Relaxed crystal structures

BaMo3N6 (P6322), relaxed in r2SCAN:
{"group": "P6_322", "cell": {"a": 5.06, "c": 13.388}, "sites": [["Ba", "2c", "1/3", "2/3", 0.25], ["Mo", "6g", 0.3301, 0, 0], ["N", "12i", 0.6642, -0.0002, 0.0881]]}

Ba2Mo3N7 (P-421m), relaxed in r2SCAN:
{"group": "P-42_1m", "cell": {"a": 8.667, "c": 5.702}, "sites": [["Ba", "4e", 0.3402, 0.1598, 0.5028], ["Mo", "2a", 0, 0, 0], ["Mo", "4e", 0.1442, 0.3558, 0.9591], ["N", "2c", 0.5, 0, 0.1557], ["N", "4e", 0.1447, 0.3553, 0.2656], ["N", "8f", 0.0819, 0.1634, 0.821]]}

Ca2Mo3N7 (P-421m), relaxed in r2SCAN:
{"group": "P-42_1m", "cell": {"a": 8.406, "c": 5.205}, "sites": [["Ca", "4e", 0.344, 0.156, 0.512], ["Mo", "2a", 0, 0, 0], ["Mo", "4e", 0.1474, 0.3526, 0.9429], ["N", "2c", 0.5, 0, 0.1949], ["N", "4e", 0.1487, 0.3513, 0.2796], ["N", "8f", 0.0975, 0.1532, 0.7924]]}

BaMo2N4 (I422), relaxed in r2SCAN:
{"group": "I422", "cell": {"a": 6.95, "c": 5.498}, "sites": [["Ba", "2a", 0, 0, 0], ["Mo", "4c", 0, 0.5, 0], ["N", "8j", 0.134, 0.634, 0.25]]}

TlMo2N4 (I-4), relaxed in r2SCAN:
{"group": "I-4", "cell": {"a": 5.849, "c": 8.553}, "sites": [["Tl", "2b", 0, 0, 0.5], ["Mo", "2a", 0, 0, 0], ["Mo", "2c", 0, 0.5, 0.25], ["N", "8g", 0.0681, 0.2504, 0.1245]]}

BaMo2N4 (I-4), relaxed in r2SCAN:
{"group": "I-4", "cell": {"a": 5.733, "c": 8.474}, "sites": [["Ba", "2b", 0, 0, 0.5], ["Mo", "2a", 0, 0, 0], ["Mo", "2c", 0, 0.5, 0.25], ["N", "8g", 0.1036, 0.2504, 0.1253]]}

BaMo2N4 (Pmn21), relaxed in r2SCAN:
{"group": "Pmn2_1", "cell": {"a": 6.055, "b": 5.832, "c": 7.825}, "sites": [["Ba", "2a", 0, 0.1511, 0], ["Mo", "2a", 0, 0.1831, 0.4838], ["Mo", "2a", 0, 0.6785, 0.7236], ["N", "2a", 0, 0.3553, 0.6863], ["N", "2a", 0, 0.8638, 0.5299], ["N", "4b", 0.2467, 0.7715, 0.8498]]}

BaMo2N4 (P6322), relaxed in r2SCAN:
{"group": "P6_322", "cell": {"a": 5.569, "c": 9.322}, "sites": [["Ba", "2b", 0, 0, 0.25], ["Mo", "4f", "1/3", "2/3", 0.0507], ["N", "2c", "1/3", "2/3", 0.25], ["N", "6g", 0.3437, 0, 0]]}

BaMo2N4 (P6322), relaxed in PBEsol:
{"group": "P6_322", "cell": {"a": 5.518, "c": 9.253}, "sites": [["Ba", "2b", 0, 0, 0.25], ["Mo", "4f", "1/3", "2/3", 0.0498], ["N", "2c", "1/3", "2/3", 0.25], ["N", "6g", 0.338, 0, 0]]}

Ba4Mo8N17 (P312), relaxed in PBEsol:
{"group": "P312", "cell": {"a": 5.664, "c": 16.903}, "sites": [["Ba", "1a", 0, 0, 0], ["Ba", "1b", 0, 0, 0.5], ["Ba", "2g", 0, 0, 0.2559], ["Mo", "2h", "1/3", "2/3", 0.1474], ["Mo", "2i", "2/3", "1/3", 0.1396], ["Mo", "2i", "2/3", "1/3", 0.3571], ["Mo", "2h", "1/3", "2/3", 0.3889], ["N", "6l", 0.6371, -0.0014, 0.1101], ["N", "6l", 0.3472, 0.0124, 0.3805], ["N", "2h", "1/3", "2/3", 0.2517], ["N", "2i", "2/3", "1/3", 0.2459], ["N", "1d", "1/3", "2/3", 0.5]]}

BaMo2N4 (P-62c), relaxed in r2SCAN:
{"group": "P-62c", "cell": {"a": 5.573, "c": 9.326}, "sites": [["Ba", "2b", 0, 0, 0.25], ["Mo", "4f", "1/3", "2/3", 0.0509], ["N", "2c", "1/3", "2/3", 0.25], ["N", "6g", 0.3432, 0, 0]]}
